Relaxed structures from a DFT study of N at the coincidence interface of Ir(111) with N-terminated TiN(111)

They can include metastable forms and reference structures, such as a clean host or a free molecule. Learned potentials proposed many of the starting structures, and made any amorphous part.

A periodic cell (Ir93N53Ti39), relaxed in r2SCAN with the first 42 atoms held:
185
Lattice="10.8748 0 0 -5.4374 9.4178 0 0.0246 1.0838 21.7513" pbc="T T T"
Ti 7.55 0.943 17.796
Ti -0.409 1.743 17.827
Ti 2.505 2.425 17.762
Ti 5.468 3.04 17.786
Ti 0.479 4.67 17.812
Ti 3.389 5.272 17.8
Ti 1.255 7.512 17.805
Ti 4.16 8.182 17.803
Ti -3.866 8.955 17.81
Ti -0.899 9.644 17.826
Ti 8.428 3.881 17.874
Ti 6.262 5.952 17.871
Ti -1.74 6.808 17.893
N 5.825 1.366 18.747
N 0.884 2.955 18.691
N 3.794 3.553 18.684
N -2.586 10.158 18.69
N 8.801 2.199 18.814
N 6.695 4.219 18.769
N -1.159 5.136 18.775
N 1.765 5.807 18.752
N 4.616 6.474 18.802
N -3.465 7.292 18.777
N -0.461 7.974 18.8
N 5.375 9.483 18.754
N 2.506 8.688 18.97
Ir 9.23 3.09 20.644
Ir 5.172 5.687 20.643
Ir -1.414 7.909 20.645
Ir 1.109 3.146 20.675
Ir 3.842 3.274 20.67
Ir 6.533 3.368 20.664
Ir -0.319 5.431 20.665
Ir 2.393 5.567 20.666
Ir 1.184 7.924 20.712
Ir 3.858 7.929 20.713
Ir 6.763 7.881 20.669
Ir 2.51 10.25 20.707
Ir 5.287 10.157 20.667
Ir -2.848 10.258 20.674
Ir -0.138 10.369 20.663
Ir 7.953 5.562 20.823
Ir -0.23 1.311 1.109
Ir 2.493 1.343 1.101
Ir 7.891 1.322 1.103
Ir 5.187 1.373 1.101
Ir -1.599 3.646 1.145
Ir 1.11 3.663 1.109
Ir 3.827 3.708 1.111
Ir 6.525 3.719 1.146
Ir -0.198 6.029 1.104
Ir 2.486 6.031 1.134
Ir 5.221 6.078 1.102
Ir -4.26 8.404 1.107
Ir -1.557 8.418 1.108
Ir 1.12 8.414 1.132
Ir 3.866 8.396 1.129
Ir -2.893 6.068 1.151
Ir 1.128 0.563 3.327
Ir 3.836 0.565 3.343
Ir 6.566 0.555 3.317
Ir 9.287 0.551 3.318
Ir -0.237 2.908 3.332
Ir 2.478 2.914 3.333
Ir 5.213 2.91 3.341
Ir 7.926 2.902 3.332
Ir 1.136 5.266 3.325
Ir 3.862 5.279 3.325
Ir 6.586 5.267 3.324
Ir -2.933 7.626 3.33
Ir -0.22 7.626 3.345
Ir 2.494 7.624 3.307
Ir 5.227 7.626 3.308
Ir -1.585 5.258 3.355
Ir 3.843 2.132 5.539
Ir 6.557 2.115 5.545
Ir -0.207 4.483 5.549
Ir 2.502 4.498 5.535
Ir 5.225 4.472 5.535
Ir -1.58 6.838 5.544
Ir 6.58 6.83 5.543
Ir 1.134 6.851 5.54
Ir 3.847 6.852 5.526
Ir 2.481 9.194 5.548
Ir 5.205 9.189 5.55
Ir 1.135 2.133 5.565
Ir 9.29 2.119 5.556
Ir 7.946 4.47 5.57
Ir -2.961 9.194 5.567
Ir -0.25 9.196 5.552
Ir 5.179 6.008 7.648
Ir 3.874 3.683 7.712
Ir 2.512 6.11 7.745
Ir -0.25 1.336 7.774
Ir 7.903 1.323 7.761
Ir 2.448 1.381 7.814
Ir 5.155 1.363 7.769
Ir 6.587 3.645 7.764
Ir -1.541 3.668 7.772
Ir 1.211 3.759 7.779
Ir -2.922 6.008 7.769
Ir -0.201 6.075 7.773
Ir -4.336 8.395 7.761
Ir -1.637 8.406 7.784
Ir 1.106 8.446 7.767
Ir 3.843 8.431 7.765
N 5.248 5.797 9.543
Ir 6.383 0.725 9.927
Ir 0.063 2.936 9.94
Ir 2.804 3.158 9.931
Ir -1.442 5.205 9.937
Ir 1.285 5.426 9.927
Ir -3.024 7.504 9.938
Ir -0.271 7.71 9.937
Ir 2.467 7.906 9.938
Ir -4.554 9.858 9.94
Ir 3.615 0.567 9.969
Ir 8.255 2.65 9.956
Ir 6.855 4.916 10.006
Ir 5.045 7.536 10.184
N 3.734 3.619 11.687
N 5.414 9.419 11.708
N 5.91 1.397 11.765
N 8.759 2.136 11.807
N 0.769 2.855 11.816
N 2.541 8.664 11.79
N 2.963 0.662 11.858
N 6.648 4.38 11.876
N -1.295 5.08 11.92
N 1.65 5.752 11.856
N 4.624 6.553 11.888
N -3.317 7.258 11.901
N -0.381 7.921 11.909
Ti 4.223 1.91 12.612
Ti 7.092 2.666 12.718
Ti 2.057 4.032 12.693
Ti 1.256 1.14 12.763
Ti -0.884 3.35 12.775
Ti 4.924 4.806 12.761
Ti 7.902 5.569 12.832
Ti -0.003 6.223 12.802
Ti 2.914 6.983 12.754
Ti 5.862 7.73 12.833
Ti -2.037 8.416 12.808
Ti 0.892 9.15 12.779
Ti 3.78 9.894 12.806
N 7.53 0.946 14.09
N -0.429 1.684 14.085
N 2.501 2.407 14.06
N 5.429 3.115 14.058
N 8.356 3.85 14.124
N 0.41 4.576 14.118
N 3.349 5.298 14.078
N 6.277 6.038 14.141
N 1.266 7.478 14.122
N 4.185 8.211 14.105
N -3.769 8.933 14.123
N -0.83 9.651 14.102
N -1.672 6.752 14.161
Ti 3.771 3.608 15.242
Ti 5.854 1.412 15.26
Ti 8.746 2.154 15.301
Ti 0.801 2.894 15.265
Ti 6.69 4.335 15.313
Ti -1.26 5.074 15.339
Ti 1.725 5.789 15.287
Ti 4.622 6.542 15.31
Ti -3.358 7.255 15.338
Ti -0.388 7.942 15.335
Ti 2.528 8.676 15.307
Ti 5.406 9.443 15.306
Ti -2.505 10.138 15.264
N 4.181 1.912 16.439
N 2.104 4.1 16.444
N 1.244 1.213 16.453
N 7.109 2.633 16.488
N -0.84 3.382 16.487
N 5.02 4.808 16.472
N 7.941 5.545 16.533
N 0.016 6.284 16.501
N 2.931 6.999 16.508
N 5.835 7.727 16.507
N -2.094 8.449 16.491
N 0.844 9.166 16.503
N 3.754 9.897 16.513

A periodic cell (Ir93N53Ti39), relaxed in r2SCAN with the first 42 atoms held:
185
Lattice="10.8748 0 0 -5.4374 9.4178 0 0.0246 1.0838 21.7513" pbc="T T T"
Ti 7.55 0.943 17.796
Ti -0.409 1.743 17.827
Ti 2.505 2.425 17.762
Ti 5.468 3.04 17.786
Ti 0.479 4.67 17.812
Ti 3.389 5.272 17.8
Ti 1.255 7.512 17.805
Ti 4.16 8.182 17.803
Ti -3.866 8.955 17.81
Ti -0.899 9.644 17.826
Ti 8.428 3.881 17.874
Ti 6.262 5.952 17.871
Ti -1.74 6.808 17.893
N 5.825 1.366 18.747
N 0.884 2.955 18.691
N 3.794 3.553 18.684
N -2.586 10.158 18.69
N 8.801 2.199 18.814
N 6.695 4.219 18.769
N -1.159 5.136 18.775
N 1.765 5.807 18.752
N 4.616 6.474 18.802
N -3.465 7.292 18.777
N -0.461 7.974 18.8
N 5.375 9.483 18.754
N 2.506 8.688 18.97
Ir 9.23 3.09 20.644
Ir 5.172 5.687 20.643
Ir -1.414 7.909 20.645
Ir 1.109 3.146 20.675
Ir 3.842 3.274 20.67
Ir 6.533 3.368 20.664
Ir -0.319 5.431 20.665
Ir 2.393 5.567 20.666
Ir 1.184 7.924 20.712
Ir 3.858 7.929 20.713
Ir 6.763 7.881 20.669
Ir 2.51 10.25 20.707
Ir 5.287 10.157 20.667
Ir -2.848 10.258 20.674
Ir -0.138 10.369 20.663
Ir 7.953 5.562 20.823
Ir -0.236 1.311 1.109
Ir 2.485 1.343 1.098
Ir 7.886 1.32 1.103
Ir 5.179 1.371 1.105
Ir -1.604 3.644 1.143
Ir 1.104 3.662 1.103
Ir 3.819 3.708 1.107
Ir 6.52 3.72 1.144
Ir -0.207 6.026 1.104
Ir 2.478 6.031 1.136
Ir -2.9 6.068 1.148
Ir 5.216 6.076 1.102
Ir -4.264 8.402 1.108
Ir -1.563 8.413 1.111
Ir 1.119 8.407 1.128
Ir 3.863 8.394 1.129
Ir 6.552 0.55 3.308
Ir 9.277 0.547 3.316
Ir 1.115 0.562 3.327
Ir 3.823 0.559 3.332
Ir -0.25 2.908 3.328
Ir 2.463 2.915 3.327
Ir 5.197 2.904 3.33
Ir 7.914 2.899 3.329
Ir -1.591 5.26 3.349
Ir 1.123 5.269 3.329
Ir 3.849 5.281 3.317
Ir 6.574 5.258 3.327
Ir -2.956 7.615 3.35
Ir -0.231 7.623 3.346
Ir 2.489 7.618 3.317
Ir 5.215 7.621 3.314
Ir 3.814 2.132 5.529
Ir 6.538 2.11 5.533
Ir -0.222 4.485 5.546
Ir 2.49 4.501 5.525
Ir 5.206 4.471 5.523
Ir 6.563 6.816 5.55
Ir -0.269 9.181 5.539
Ir 2.477 9.174 5.525
Ir 5.193 9.183 5.548
Ir 1.114 2.132 5.564
Ir 9.275 2.119 5.55
Ir 7.93 4.466 5.566
Ir -1.606 6.826 5.559
Ir 1.12 6.845 5.561
Ir 3.85 6.827 5.552
Ir -2.981 9.19 5.559
Ir 5.098 1.321 7.703
Ir 7.907 1.288 7.704
Ir 6.526 3.601 7.74
Ir 3.859 3.706 7.704
Ir -0.266 1.342 7.776
Ir 2.416 1.376 7.8
Ir -1.556 3.661 7.774
Ir 1.197 3.763 7.766
Ir -2.952 5.998 7.785
Ir 5.189 5.982 7.75
Ir -0.229 6.074 7.78
Ir 2.51 6.095 7.769
Ir -4.366 8.37 7.781
Ir -1.67 8.399 7.789
Ir 1.097 8.44 7.757
Ir 3.843 8.398 7.762
N 6.719 3.009 9.62
Ir 6.306 0.868 9.914
Ir 2.856 3.18 9.919
Ir 6.634 5.001 9.941
Ir -1.501 5.216 9.937
Ir 1.231 5.443 9.937
Ir 5.071 7.333 9.932
Ir -3.081 7.491 9.944
Ir -0.277 7.775 9.931
Ir 2.476 7.935 9.938
Ir 3.563 0.589 9.965
Ir 8.519 2.377 9.972
Ir 0.158 2.948 9.969
Ir -4.679 9.773 9.97
N 3.749 3.615 11.678
N 4.642 6.565 11.75
N 5.941 1.419 11.825
N 0.8 2.874 11.844
N 1.659 5.756 11.849
N 2.573 8.663 11.793
N 5.449 9.452 11.794
N 2.987 0.679 11.865
N 8.764 2.127 11.897
N 6.704 4.387 11.866
N -1.278 5.085 11.912
N -3.304 7.272 11.911
N -0.369 7.928 11.913
Ti 4.244 1.926 12.639
Ti 4.976 4.852 12.636
Ti 2.091 4.056 12.715
Ti 2.948 6.979 12.725
Ti 0.911 9.153 12.75
Ti 1.292 1.169 12.771
Ti 7.092 2.685 12.839
Ti -0.871 3.355 12.775
Ti 7.923 5.574 12.808
Ti 0.015 6.229 12.807
Ti 5.872 7.753 12.776
Ti -2.016 8.432 12.812
Ti 3.795 9.882 12.828
N 7.539 0.94 14.113
N -0.411 1.692 14.111
N 2.522 2.413 14.07
N 5.439 3.129 14.061
N 8.374 3.863 14.134
N 0.426 4.584 14.124
N 3.377 5.304 14.059
N 6.283 6.04 14.12
N 1.281 7.473 14.116
N 4.206 8.197 14.092
N -3.756 8.935 14.122
N -0.814 9.651 14.111
N -1.664 6.759 14.159
Ti 3.808 3.615 15.226
Ti 5.87 1.389 15.286
Ti 8.765 2.157 15.328
Ti 0.821 2.909 15.273
Ti 6.695 4.343 15.317
Ti -1.263 5.076 15.334
Ti 1.729 5.798 15.292
Ti 4.627 6.537 15.289
Ti -3.351 7.261 15.332
Ti -0.381 7.944 15.332
Ti 2.535 8.677 15.302
Ti 5.419 9.437 15.309
Ti -2.5 10.144 15.271
N 4.188 1.916 16.441
N 2.114 4.107 16.441
N 1.253 1.215 16.454
N 7.117 2.635 16.494
N -0.832 3.384 16.492
N 5.027 4.816 16.471
N 7.946 5.553 16.534
N 0.029 6.286 16.5
N 2.94 6.997 16.504
N 5.84 7.728 16.5
N -2.089 8.447 16.49
N 0.849 9.164 16.511
N 3.762 9.894 16.517

A periodic cell (Ir93N53Ti39), relaxed in r2SCAN with the first 42 atoms held:
185
Lattice="10.8748 0 0 -5.4374 9.4178 0 0.0246 1.0838 21.7513" pbc="T T T"
Ti 7.55 0.943 17.796
Ti -0.409 1.743 17.827
Ti 2.505 2.425 17.762
Ti 5.468 3.04 17.786
Ti 0.479 4.67 17.812
Ti 3.389 5.272 17.8
Ti 1.255 7.512 17.805
Ti 4.16 8.182 17.803
Ti -3.866 8.955 17.81
Ti -0.899 9.644 17.826
Ti 8.428 3.881 17.874
Ti 6.262 5.952 17.871
Ti -1.74 6.808 17.893
N 5.825 1.366 18.747
N 0.884 2.955 18.691
N 3.794 3.553 18.684
N -2.586 10.158 18.69
N 8.801 2.199 18.814
N 6.695 4.219 18.769
N -1.159 5.136 18.775
N 1.765 5.807 18.752
N 4.616 6.474 18.802
N -3.465 7.292 18.777
N -0.461 7.974 18.8
N 5.375 9.483 18.754
N 2.506 8.688 18.97
Ir 9.23 3.09 20.644
Ir 5.172 5.687 20.643
Ir -1.414 7.909 20.645
Ir 1.109 3.146 20.675
Ir 3.842 3.274 20.67
Ir 6.533 3.368 20.664
Ir -0.319 5.431 20.665
Ir 2.393 5.567 20.666
Ir 1.184 7.924 20.712
Ir 3.858 7.929 20.713
Ir 6.763 7.881 20.669
Ir 2.51 10.25 20.707
Ir 5.287 10.157 20.667
Ir -2.848 10.258 20.674
Ir -0.138 10.369 20.663
Ir 7.953 5.562 20.823
Ir -0.23 1.304 1.108
Ir 2.492 1.333 1.099
Ir 7.891 1.315 1.103
Ir 5.187 1.365 1.101
Ir -1.597 3.638 1.143
Ir 1.109 3.656 1.107
Ir 3.826 3.7 1.108
Ir 6.526 3.711 1.143
Ir -0.196 6.018 1.105
Ir 2.487 6.023 1.136
Ir -2.891 6.06 1.149
Ir 5.221 6.071 1.102
Ir -4.256 8.396 1.101
Ir -1.555 8.408 1.11
Ir 1.126 8.402 1.133
Ir 3.867 8.389 1.13
Ir 1.128 0.548 3.322
Ir 3.835 0.547 3.341
Ir 6.564 0.538 3.312
Ir 9.285 0.538 3.315
Ir -0.238 2.896 3.33
Ir 2.476 2.896 3.319
Ir 5.213 2.888 3.336
Ir 7.925 2.888 3.333
Ir 6.585 5.247 3.321
Ir 1.142 5.255 3.333
Ir 3.867 5.261 3.325
Ir -2.944 7.602 3.346
Ir -0.223 7.612 3.336
Ir 2.502 7.607 3.316
Ir 5.227 7.607 3.309
Ir -1.583 5.245 3.354
Ir 3.834 2.115 5.536
Ir 9.292 2.107 5.549
Ir 5.225 4.446 5.527
Ir 2.507 4.476 5.531
Ir 3.873 6.819 5.544
Ir 6.592 6.8 5.536
Ir -0.25 9.176 5.539
Ir 2.485 9.178 5.548
Ir 5.214 9.18 5.524
Ir 1.138 2.114 5.554
Ir 6.559 2.099 5.55
Ir 7.954 4.448 5.564
Ir -0.202 4.467 5.558
Ir -1.565 6.814 5.555
Ir 1.144 6.832 5.556
Ir -2.96 9.17 5.563
Ir 5.149 1.345 7.73
Ir 3.895 3.676 7.733
Ir 5.287 5.939 7.714
Ir 2.596 6.062 7.724
Ir -4.344 8.368 7.747
Ir 3.876 8.424 7.717
Ir -0.235 1.325 7.77
Ir 7.915 1.302 7.769
Ir 2.458 1.353 7.795
Ir 6.594 3.621 7.779
Ir -1.537 3.652 7.78
Ir 1.206 3.7 7.77
Ir -2.905 5.996 7.773
Ir -0.188 6.061 7.78
Ir -1.633 8.393 7.785
Ir 1.109 8.434 7.77
N 2.988 6.469 9.616
Ir 6.276 0.875 9.945
Ir 0.017 2.897 9.937
Ir 2.776 3.094 9.927
Ir 6.696 5.023 9.923
Ir -1.456 5.213 9.941
Ir 1.298 5.358 9.94
Ir 4.96 7.185 9.937
Ir -3.123 7.493 9.935
Ir -0.287 7.719 9.933
Ir 3.553 0.532 9.978
Ir 8.173 2.702 9.952
Ir 2.539 8.32 9.97
Ir -4.71 9.721 9.965
N 3.72 3.612 11.668
N 5.894 1.433 11.797
N 8.741 2.175 11.801
N 0.755 2.878 11.812
N 6.652 4.414 11.807
N 4.599 6.577 11.832
N 5.427 9.474 11.804
N 2.964 0.676 11.873
N -1.306 5.097 11.919
N 1.644 5.793 11.88
N -3.326 7.271 11.908
N -0.388 7.947 11.904
N 2.558 8.707 11.88
Ti 4.22 1.93 12.645
Ti 4.934 4.838 12.648
Ti 7.088 2.714 12.735
Ti 2.055 4.066 12.672
Ti 5.847 7.774 12.742
Ti 1.271 1.191 12.756
Ti -0.889 3.379 12.786
Ti 7.896 5.587 12.827
Ti -0.005 6.246 12.788
Ti 2.93 6.994 12.846
Ti -2.038 8.436 12.813
Ti 0.888 9.166 12.798
Ti 3.769 9.946 12.821
N 7.525 0.972 14.106
N -0.432 1.715 14.101
N 2.496 2.428 14.066
N 5.424 3.139 14.056
N 8.343 3.872 14.119
N 0.403 4.596 14.119
N 3.355 5.305 14.064
N 6.265 6.05 14.126
N 1.255 7.493 14.128
N 4.194 8.221 14.111
N -3.773 8.944 14.121
N -0.837 9.668 14.11
N -1.684 6.768 14.159
Ti 3.768 3.64 15.223
Ti 5.852 1.417 15.275
Ti 8.739 2.174 15.314
Ti 0.799 2.914 15.27
Ti 6.68 4.341 15.307
Ti -1.275 5.088 15.337
Ti 1.703 5.808 15.296
Ti 4.624 6.546 15.303
Ti -3.366 7.27 15.333
Ti -0.389 7.95 15.329
Ti 2.519 8.695 15.326
Ti 5.396 9.448 15.3
Ti -2.508 10.152 15.273
N 4.179 1.922 16.438
N 2.105 4.11 16.443
N 1.243 1.224 16.451
N 7.104 2.644 16.492
N -0.842 3.393 16.49
N 5.019 4.822 16.468
N 7.936 5.555 16.531
N 0.011 6.291 16.506
N 2.931 7.006 16.508
N 5.833 7.736 16.503
N -2.105 8.458 16.49
N 0.839 9.175 16.51
N 3.755 9.906 16.517

A periodic cell (Ir93N53Ti39), relaxed in r2SCAN with the first 42 atoms held:
185
Lattice="10.8748 0 0 -5.4374 9.4178 0 0.0246 1.0838 21.7513" pbc="T T T"
Ti 7.55 0.943 17.796
Ti -0.409 1.743 17.827
Ti 2.505 2.425 17.762
Ti 5.468 3.04 17.786
Ti 0.479 4.67 17.812
Ti 3.389 5.272 17.8
Ti 1.255 7.512 17.805
Ti 4.16 8.182 17.803
Ti -3.866 8.955 17.81
Ti -0.899 9.644 17.826
Ti 8.428 3.881 17.874
Ti 6.262 5.952 17.871
Ti -1.74 6.808 17.893
N 5.825 1.366 18.747
N 0.884 2.955 18.691
N 3.794 3.553 18.684
N -2.586 10.158 18.69
N 8.801 2.199 18.814
N 6.695 4.219 18.769
N -1.159 5.136 18.775
N 1.765 5.807 18.752
N 4.616 6.474 18.802
N -3.465 7.292 18.777
N -0.461 7.974 18.8
N 5.375 9.483 18.754
N 2.506 8.688 18.97
Ir 9.23 3.09 20.644
Ir 5.172 5.687 20.643
Ir -1.414 7.909 20.645
Ir 1.109 3.146 20.675
Ir 3.842 3.274 20.67
Ir 6.533 3.368 20.664
Ir -0.319 5.431 20.665
Ir 2.393 5.567 20.666
Ir 1.184 7.924 20.712
Ir 3.858 7.929 20.713
Ir 6.763 7.881 20.669
Ir 2.51 10.25 20.707
Ir 5.287 10.157 20.667
Ir -2.848 10.258 20.674
Ir -0.138 10.369 20.663
Ir 7.953 5.562 20.823
Ir -0.229 1.309 1.111
Ir 2.493 1.341 1.099
Ir 7.891 1.318 1.103
Ir 5.187 1.37 1.104
Ir -1.598 3.644 1.146
Ir 1.111 3.66 1.108
Ir 3.827 3.705 1.11
Ir 6.529 3.72 1.143
Ir -0.196 6.025 1.105
Ir 2.486 6.027 1.132
Ir -2.888 6.067 1.143
Ir 5.223 6.076 1.102
Ir -4.258 8.401 1.109
Ir -1.556 8.413 1.113
Ir 1.125 8.406 1.128
Ir 3.867 8.393 1.13
Ir 3.838 0.55 3.327
Ir 6.566 0.542 3.307
Ir 9.286 0.542 3.319
Ir 1.13 0.558 3.325
Ir -0.234 2.902 3.327
Ir 2.482 2.909 3.337
Ir 5.213 2.896 3.333
Ir 7.931 2.892 3.329
Ir 1.132 5.262 3.316
Ir 3.861 5.273 3.323
Ir 6.589 5.257 3.324
Ir 2.495 7.614 3.315
Ir 5.224 7.62 3.307
Ir -1.58 5.251 3.361
Ir -2.942 7.617 3.352
Ir -0.22 7.615 3.353
Ir 3.845 2.126 5.545
Ir 6.564 2.096 5.532
Ir 2.514 4.487 5.541
Ir 5.237 4.476 5.503
Ir 7.963 4.46 5.549
Ir 3.857 6.835 5.535
Ir 6.584 6.832 5.532
Ir -0.244 9.183 5.547
Ir 5.208 9.187 5.549
Ir 1.142 2.129 5.564
Ir 9.301 2.107 5.558
Ir -0.194 4.472 5.563
Ir -1.584 6.823 5.566
Ir 1.136 6.833 5.555
Ir -2.955 9.195 5.57
Ir 2.49 9.18 5.551
Ir 5.165 1.329 7.746
Ir 6.653 3.634 7.671
Ir 3.982 3.745 7.715
Ir 5.245 6.051 7.689
Ir -0.227 1.344 7.779
Ir 7.921 1.303 7.771
Ir 2.473 1.369 7.775
Ir -1.523 3.665 7.794
Ir 1.22 3.748 7.779
Ir -2.933 5.992 7.772
Ir -0.207 6.07 7.793
Ir 2.527 6.098 7.754
Ir -4.33 8.379 7.781
Ir -1.633 8.407 7.792
Ir 1.111 8.434 7.778
Ir 3.865 8.41 7.765
N 4.625 4.005 9.534
Ir 6.37 0.722 9.93
Ir 8.164 2.696 9.94
Ir 0.058 2.912 9.937
Ir 6.379 4.886 9.892
Ir -1.553 5.196 9.938
Ir 1.257 5.406 9.925
Ir 5.07 7.318 9.937
Ir -3.065 7.489 9.938
Ir -0.294 7.698 9.941
Ir 2.487 7.891 9.937
Ir 3.563 0.599 9.967
Ir -4.659 9.774 9.971
Ir 2.988 3.312 10.096
N 5.896 1.403 11.771
N 8.737 2.158 11.776
N 0.779 2.872 11.821
N 6.63 4.394 11.846
N 4.621 6.558 11.769
N 2.549 8.675 11.767
N 5.425 9.46 11.773
N 2.967 0.683 11.871
N 3.736 3.624 11.912
N -1.303 5.081 11.905
N 1.64 5.757 11.861
N -3.329 7.273 11.898
N -0.394 7.927 11.907
Ti 4.236 1.9 12.684
Ti 7.086 2.684 12.713
Ti 2.047 4.063 12.748
Ti 2.92 6.999 12.728
Ti 1.257 1.18 12.756
Ti -0.892 3.353 12.763
Ti 4.972 4.891 12.761
Ti 7.899 5.576 12.773
Ti -0.009 6.234 12.8
Ti 5.846 7.766 12.767
Ti -2.042 8.434 12.81
Ti 0.892 9.155 12.774
Ti 3.762 9.91 12.801
N 7.524 0.955 14.081
N -0.438 1.699 14.087
N 2.487 2.407 14.104
N 5.437 3.118 14.091
N 8.344 3.861 14.114
N 0.397 4.587 14.125
N 3.349 5.323 14.098
N 6.268 6.044 14.121
N 1.263 7.48 14.112
N 4.183 8.21 14.081
N -3.776 8.936 14.118
N -0.833 9.651 14.109
N -1.684 6.757 14.154
Ti 5.862 1.403 15.273
Ti 8.742 2.154 15.3
Ti 0.793 2.903 15.272
Ti 3.775 3.618 15.263
Ti 6.685 4.327 15.311
Ti -1.274 5.079 15.331
Ti 1.713 5.809 15.296
Ti 4.604 6.551 15.302
Ti -3.372 7.252 15.328
Ti -0.395 7.949 15.332
Ti 2.523 8.681 15.299
Ti 5.397 9.444 15.295
Ti -2.521 10.141 15.276
N 4.178 1.916 16.443
N 2.102 4.108 16.447
N 1.237 1.214 16.455
N 7.11 2.636 16.492
N -0.847 3.386 16.487
N 5.02 4.818 16.473
N 7.936 5.551 16.53
N 0.01 6.288 16.502
N 2.928 7.006 16.508
N 5.831 7.732 16.5
N -2.101 8.449 16.489
N 0.841 9.166 16.507
N 3.752 9.899 16.51

A periodic cell (Ir93N53Ti39), relaxed in r2SCAN with the first 42 atoms held:
185
Lattice="10.8748 0 0 -5.4374 9.4178 0 0.0246 1.0838 21.7513" pbc="T T T"
Ti 7.55 0.943 17.796
Ti -0.409 1.743 17.827
Ti 2.505 2.425 17.762
Ti 5.468 3.04 17.786
Ti 0.479 4.67 17.812
Ti 3.389 5.272 17.8
Ti 1.255 7.512 17.805
Ti 4.16 8.182 17.803
Ti -3.866 8.955 17.81
Ti -0.899 9.644 17.826
Ti 8.428 3.881 17.874
Ti 6.262 5.952 17.871
Ti -1.74 6.808 17.893
N 5.825 1.366 18.747
N 0.884 2.955 18.691
N 3.794 3.553 18.684
N -2.586 10.158 18.69
N 8.801 2.199 18.814
N 6.695 4.219 18.769
N -1.159 5.136 18.775
N 1.765 5.807 18.752
N 4.616 6.474 18.802
N -3.465 7.292 18.777
N -0.461 7.974 18.8
N 5.375 9.483 18.754
N 2.506 8.688 18.97
Ir 9.23 3.09 20.644
Ir 5.172 5.687 20.643
Ir -1.414 7.909 20.645
Ir 1.109 3.146 20.675
Ir 3.842 3.274 20.67
Ir 6.533 3.368 20.664
Ir -0.319 5.431 20.665
Ir 2.393 5.567 20.666
Ir 1.184 7.924 20.712
Ir 3.858 7.929 20.713
Ir 6.763 7.881 20.669
Ir 2.51 10.25 20.707
Ir 5.287 10.157 20.667
Ir -2.848 10.258 20.674
Ir -0.138 10.369 20.663
Ir 7.953 5.562 20.823
Ir -0.232 1.308 1.111
Ir 2.489 1.34 1.103
Ir 7.889 1.318 1.105
Ir 5.185 1.37 1.111
Ir -1.601 3.642 1.146
Ir 1.107 3.661 1.112
Ir 3.823 3.704 1.116
Ir 6.522 3.719 1.146
Ir -0.2 6.025 1.111
Ir 2.485 6.029 1.141
Ir 5.216 6.076 1.105
Ir -4.263 8.401 1.11
Ir -1.562 8.414 1.117
Ir 1.122 8.408 1.133
Ir 3.862 8.393 1.133
Ir -2.899 6.065 1.152
Ir 9.283 0.545 3.325
Ir 1.124 0.557 3.331
Ir 3.834 0.559 3.342
Ir 6.565 0.553 3.324
Ir -0.242 2.903 3.334
Ir 2.475 2.908 3.341
Ir 5.206 2.901 3.346
Ir 7.922 2.898 3.334
Ir 1.133 5.26 3.331
Ir 3.853 5.273 3.339
Ir 6.577 5.259 3.334
Ir -2.947 7.616 3.345
Ir -0.219 7.622 3.347
Ir 2.496 7.618 3.329
Ir 5.219 7.619 3.316
Ir -1.587 5.254 3.351
Ir 5.211 4.47 5.527
Ir -1.581 6.833 5.542
Ir 1.132 6.837 5.548
Ir 6.578 6.823 5.546
Ir 1.127 2.123 5.566
Ir 3.837 2.123 5.563
Ir 6.551 2.115 5.556
Ir 9.284 2.112 5.56
Ir -0.214 4.474 5.559
Ir 2.497 4.483 5.555
Ir 7.942 4.476 5.559
Ir 3.858 6.826 5.566
Ir -2.964 9.19 5.565
Ir -0.25 9.186 5.552
Ir 2.48 9.186 5.556
Ir 5.2 9.186 5.554
Ir -0.262 1.331 7.774
Ir 5.143 1.314 7.771
Ir 7.912 1.296 7.795
Ir 2.426 1.358 7.815
Ir 6.636 3.599 7.758
Ir -1.569 3.667 7.775
Ir 1.178 3.739 7.793
Ir 3.815 3.659 7.803
Ir -2.901 6.032 7.758
Ir 5.189 6.044 7.765
Ir -0.209 6.068 7.778
Ir 2.491 6.104 7.77
Ir -4.36 8.366 7.785
Ir -1.642 8.408 7.783
Ir 1.107 8.434 7.776
Ir 3.84 8.417 7.778
N 5.235 4.409 8.924
Ir 6.375 0.703 9.943
Ir -0.035 2.939 9.95
Ir -1.497 5.223 9.948
Ir 1.244 5.41 9.932
Ir -3.033 7.516 9.95
Ir -0.282 7.703 9.943
Ir 2.488 7.877 9.941
Ir 3.618 0.552 9.974
Ir 8.179 2.693 9.959
Ir 2.619 3.053 9.996
Ir 6.738 5.093 9.992
Ir 5.096 7.431 9.969
Ir -4.6 9.829 9.962
N 3.715 3.608 11.673
N 4.624 6.57 11.746
N 5.916 1.409 11.765
N 8.756 2.162 11.795
N 0.778 2.866 11.804
N 1.653 5.76 11.848
N 2.558 8.68 11.77
N 5.447 9.463 11.766
N 2.984 0.668 11.871
N 6.661 4.384 11.852
N -1.288 5.084 11.922
N -3.315 7.296 11.915
N -0.375 7.925 11.91
Ti 4.24 1.932 12.619
Ti 4.937 4.856 12.641
Ti 7.1 2.681 12.735
Ti 2.073 4.05 12.693
Ti 2.929 6.998 12.731
Ti 1.281 1.167 12.773
Ti -0.876 3.357 12.793
Ti 7.904 5.583 12.785
Ti 0.008 6.229 12.81
Ti 5.849 7.765 12.781
Ti -2.019 8.431 12.819
Ti 0.902 9.158 12.777
Ti 3.78 9.912 12.796
N 7.533 0.954 14.084
N -0.425 1.696 14.089
N 2.508 2.419 14.065
N 5.429 3.124 14.053
N 8.357 3.862 14.121
N 0.415 4.586 14.119
N 3.366 5.303 14.054
N 6.271 6.044 14.112
N 1.274 7.479 14.112
N 4.191 8.209 14.079
N -3.767 8.939 14.123
N -0.819 9.654 14.108
N -1.673 6.757 14.16
Ti 3.784 3.617 15.224
Ti 5.863 1.402 15.268
Ti 8.748 2.155 15.306
Ti 0.805 2.909 15.27
Ti 6.686 4.338 15.296
Ti -1.269 5.08 15.335
Ti 1.719 5.799 15.287
Ti 4.621 6.539 15.285
Ti -3.361 7.261 15.327
Ti -0.382 7.948 15.334
Ti 2.533 8.677 15.296
Ti 5.405 9.447 15.297
Ti -2.503 10.143 15.268
N 4.184 1.919 16.436
N 2.111 4.107 16.439
N 1.246 1.216 16.452
N 7.11 2.637 16.487
N -0.839 3.386 16.487
N 5.022 4.817 16.462
N 7.938 5.55 16.528
N 0.02 6.286 16.499
N 2.936 7.001 16.501
N 5.835 7.728 16.495
N -2.095 8.45 16.488
N 0.847 9.168 16.505
N 3.757 9.898 16.512
